Relaxed surfaces of Gd2Mn2Ni5Cu3 (R3m)

Miller indices refer to the conventional cell with roughly a = 4.9 Å, c = 24.1 Å. A slab's termination, or an adsorbate's site, needn't be the most stable one. Unless it was free, the lattice is the bulk crystal's, which may come from another functional.

A (0001) slab (6 Cu, 4 Gd, 4 Mn and 10 Ni atoms, net moment 9.1 μB), relaxed in r2SCAN with the first 8 atoms held:
24
Lattice="4.9217 0 0 -2.4608 4.2623 0 0 0 29.9551" pbc="T T F"
Mn 2.461 1.421 13.154
Ni 0 0 13.706
Gd 0 2.842 14.181
Cu 1.242 0.717 15.774
Cu 3.68 0.717 15.774
Cu 2.461 2.828 15.774
Mn 0 2.842 17.423
Ni 2.461 1.421 17.792
Cu 2.461 0.012 7.77
Cu 1.241 2.125 7.77
Cu 3.681 2.125 7.77
Mn 0 0 9.07
Ni 0 2.842 9.71
Gd 2.461 1.421 10.271
Ni 0 1.406 11.731
Ni -1.243 3.559 11.731
Ni 1.243 3.559 11.731
Gd 0 0 18.321
Ni -1.229 2.132 19.832
Ni 1.229 2.132 19.832
Ni 0 4.261 19.832
Mn 0 0 21.191
Ni 0 2.842 21.736
Gd 2.461 1.421 22.356

A (0001) slab (6 Cu, 4 Gd, 4 Mn and 10 Ni atoms, net moment 9.5 μB), relaxed in r2SCAN with the first 8 atoms held:
24
Lattice="4.9217 0 0 -2.4608 4.2623 0 0 0 29.8994" pbc="T T F"
Ni 0 0 12.057
Gd 0 2.842 12.532
Cu 1.242 0.717 14.125
Cu 3.68 0.717 14.125
Cu 2.461 2.828 14.125
Mn 0 2.842 15.774
Ni 2.461 1.421 16.143
Gd 0 0 16.682
Mn 0 0 7.987
Ni 0 2.842 8.139
Gd 2.461 1.421 8.251
Ni 0 1.415 10.081
Ni -1.236 3.555 10.081
Ni 1.236 3.555 10.081
Mn 2.461 1.421 11.292
Ni -1.215 2.14 18.166
Ni 1.215 2.14 18.166
Ni 0 4.244 18.166
Mn 0 0 19.572
Ni 0 2.842 20.147
Gd 2.461 1.421 20.606
Cu 0 1.402 22.136
Cu -1.247 3.561 22.136
Cu 1.247 3.561 22.136

A (01-12) slab (9 Cu, 6 Gd, 6 Mn and 15 Ni atoms, net moment 13.1 μB), relaxed in r2SCAN with the first 12 atoms held:
36
Lattice="4.9217 0 0 0 8.5689 0 0 0 25.9599" pbc="T T F"
Gd 0 4.347 11.747
Gd 2.461 8.53 11.711
Cu 0 1.459 12.252
Ni 2.461 5.738 12.252
Mn 0 7.09 12.711
Mn 2.461 3.019 12.786
Cu 1.219 0.759 14.244
Cu 3.703 0.759 14.244
Ni 0 2.896 14.249
Ni 1.244 5.038 14.241
Ni 3.678 5.038 14.241
Ni 2.461 7.139 14.234
Gd 0 1.264 7.625
Gd 2.461 5.799 7.61
Cu 2.461 2.856 8.197
Ni 0 7.139 8.252
Mn 0 4.425 8.848
Mn 2.461 8.472 8.848
Ni 2.461 4.319 10.136
Ni 0 0.004 10.171
Cu 1.23 2.165 10.167
Cu 3.692 2.165 10.167
Ni 1.233 6.444 10.174
Ni 3.688 6.444 10.174
Gd 2.461 2.948 15.793
Gd 0 7.091 15.769
Cu 2.461 0.029 16.282
Ni 0 4.324 16.257
Mn 0 1.574 17.273
Mn 2.461 5.697 17.257
Ni 2.461 1.529 18.152
Ni 1.226 3.64 18.182
Ni 3.696 3.64 18.182
Ni 0 5.755 18.169
Cu 1.219 7.916 18.268
Cu 3.703 7.916 18.268

A (10-11) slab (9 Cu, 6 Gd, 6 Mn and 15 Ni atoms, net moment 13 μB), relaxed in r2SCAN with the first 12 atoms held:
36
Lattice="4.9217 0 0 -2.4608 8.2079 0 0 0 27.1711" pbc="T T F"
Mn 2.461 2.145 11.888
Cu -1.242 4.847 12.128
Cu 1.242 4.847 12.128
Ni 0 0.741 12.15
Gd 0 7.489 12.391
Ni 0 2.934 13.192
Mn 2.461 6.841 13.948
Ni 1.217 1.106 14.227
Ni 3.704 1.106 14.227
Cu 0 5.219 14.246
Gd 2.461 3.648 14.509
Ni 0 7.45 15.283
Mn 0 1.482 7.876
Cu -1.186 3.988 7.994
Cu 1.186 3.988 7.994
Gd 2.461 6.712 8.016
Ni 0 8.19 8.056
Ni 2.461 2.183 9.004
Mn 0 6.127 9.706
Ni 1.223 0.355 10.02
Ni 3.699 0.355 10.02
Cu 2.461 4.53 10.002
Gd 0 2.94 10.385
Ni 2.461 6.701 11.015
Mn 0 2.924 16.179
Ni 2.461 1.51 16.307
Cu -1.191 5.553 16.395
Cu 1.191 5.553 16.395
Gd 2.461 8.186 16.558
Ni 2.461 3.705 17.437
Ni 1.211 1.841 18.289
Ni 3.71 1.841 18.289
Mn 0 7.709 18.357
Cu 2.461 6 18.475
Gd 0 4.303 18.88
Ni 0 0.023 19.233

A (11-26) slab (15 Cu, 10 Gd, 10 Mn and 25 Ni atoms, net moment 22.1 μB), relaxed in r2SCAN with the first 22 atoms held:
60
Lattice="8.5246 0 0 2.8415 9.4644 0 0 0 25.1501" pbc="T T F"
Cu 5.67 2.178 11.154
Ni 7.089 6.905 11.151
Mn 2.842 8.125 11.894
Mn 1.421 3.586 12.012
Cu 3.559 1.544 12.195
Cu 7.821 1.532 12.215
Ni 4.262 3.902 12.204
Ni 4.98 6.272 12.191
Ni 9.243 6.259 12.214
Ni 5.683 8.596 12.181
Gd 8.525 9.002 12.428
Gd 7.104 4.362 12.484
Cu 1.407 0.898 13.256
Ni 2.826 5.626 13.253
Mn 7.104 6.845 13.996
Mn 5.683 2.307 14.114
Cu 3.559 0.253 14.317
Cu 7.821 0.265 14.297
Ni 8.525 2.622 14.306
Ni 4.98 4.979 14.315
Ni 9.243 4.993 14.293
Ni 9.945 7.317 14.283
Mn 8.529 0.919 7.821
Mn 10.081 6.289 7.911
Cu 7.757 4.131 8.038
Cu 3.532 4.156 8.045
Gd 7.054 6.988 8.033
Gd 5.604 2.026 8.07
Ni 9.225 8.809 8.126
Ni 2.825 1.598 8.203
Ni 4.243 6.427 8.198
Ni 4.963 8.846 8.198
Cu 1.382 3.452 8.923
Ni 2.841 8.175 9.11
Mn 5.725 4.868 9.795
Mn 7.099 9.367 9.806
Cu 7.778 2.814 10.032
Ni 8.5 5.207 10.036
Ni 7.075 0.443 10.085
Cu 3.598 2.832 10.101
Ni 5.014 7.53 10.149
Ni 9.201 7.538 10.099
Gd 1.428 0.861 10.403
Gd 2.847 5.605 10.435
Gd 2.831 3.099 14.525
Gd 4.265 7.731 14.515
Ni 7.109 4.342 15.346
Cu 8.558 9.087 15.407
Ni 5.734 6.116 16.242
Ni 4.302 1.428 16.255
Ni 9.338 3.644 16.321
Ni 4.978 3.724 16.286
Mn 3.059 5.53 16.257
Mn 1.624 0.954 16.35
Cu 10.734 8.415 16.376
Cu 6.428 8.474 16.396
Gd 8.527 6.305 16.71
Gd 7.125 1.956 16.806
Ni 2.859 3.091 17.201
Cu 4.296 7.763 17.299
